Relaxed structures: In0.375Ga0.625As/AlAs0.6875Sb0.3125 on In0.375Ga0.625As(001)

Each layer is strained to the substrate's lattice, and an alloy is one quasirandom cell.

A superlattice of the two layers (Al24As42Ga15In9Sb6), relaxed in r2SCAN:
96
Lattice="8.2222 0 0 0 8.2222 0 0 0 34.922" pbc="T T T"
Ga 4.091 4.16 0.64
Ga 4.11 8.163 0.616
Ga 0.022 4.156 0.665
In 8.219 8.183 0.667
As 6.158 4.207 2.015
As 2.065 4.206 2.053
As 2.175 8.117 2.125
As 6.043 8.119 2.124
In 2.104 2.077 3.573
In 6.118 2.089 3.559
Ga 2.095 6.133 3.574
Ga 6.126 6.124 3.561
As 8.219 6.165 4.908
As 4.113 6.063 5.036
As 8.219 2.044 5.076
As 4.115 2.159 5.213
In 8.221 4.148 6.591
Ga 4.111 4.152 6.611
In 4.112 8.182 6.613
In 8.22 8.174 6.603
As 2.156 4.131 8.101
As 6.065 4.131 8.1
As 2.054 8.218 8.218
As 6.167 8.218 8.217
Ga 2.091 2.098 9.543
Ga 6.129 2.097 9.539
Ga 2.091 6.139 9.534
Ga 6.131 6.141 9.529
As 8.218 6.069 10.836
As 8.218 2.17 10.884
As 4.114 2.058 11.006
As 4.114 6.171 10.954
Ga 8.212 4.152 12.343
In 0.001 8.202 12.342
Ga 4.12 4.148 12.365
Ga 4.11 8.189 12.39
As 2.05 4.204 13.716
As 6.17 4.2 13.762
As 2.139 8.134 13.848
As 6.083 8.135 13.849
In 2.072 2.107 15.27
In 6.149 2.08 15.309
Ga 2.067 6.117 15.258
Ga 6.153 6.144 15.289
As 0.017 6.137 16.682
As 4.092 6.118 16.708
As 0.018 2.085 16.871
As 4.091 2.094 16.904
Al 0.092 8.182 18.095
Al 4.016 8.177 18.099
Al 0.006 4.152 18.21
Al 4.104 4.152 18.236
As 2.051 4.141 19.625
As 6.17 4.142 19.627
As 2.056 8.19 19.571
Sb 6.164 8.187 19.601
Al 2.054 2.035 20.96
Al 2.061 6.185 21.025
Al 6.166 2.144 21.072
Al 6.16 6.073 21.144
As 0.035 2.047 22.405
As 4.074 2.049 22.411
As 0.038 6.173 22.45
As 4.073 6.171 22.491
Al 0.011 0.009 23.84
Al 0.106 4.1 23.779
Al 3.998 4.078 23.817
Al 4.102 0.031 23.875
As 2.036 0.024 25.271
As 6.19 0.036 25.26
As 2.032 4.079 25.277
Sb 6.182 4.088 25.293
Al 2.047 6.154 26.615
Al 1.966 2.059 26.714
Al 6.172 6.29 26.731
Al 6.28 1.946 26.829
Sb 4.083 2.039 28.273
As 0.052 2.052 28.286
Sb 0.04 6.167 28.3
Sb 4.069 6.171 28.288
Al 0.132 0.106 29.79
Al 0.008 4.003 29.829
Al 3.969 0.006 29.895
Al 4.113 4.09 29.897
Sb 6.19 0.027 31.298
As 2.052 4.073 31.269
As 6.176 4.066 31.264
As 2.02 0.031 31.371
Al 6.178 6.044 32.725
Al 2.043 6.128 32.666
Al 2.066 2.09 32.762
Al 6.153 2.162 32.827
As 0.015 6.057 34.055
As 4.097 6.14 34.074
As 4.094 2.073 34.208
As 0.015 2.166 34.15
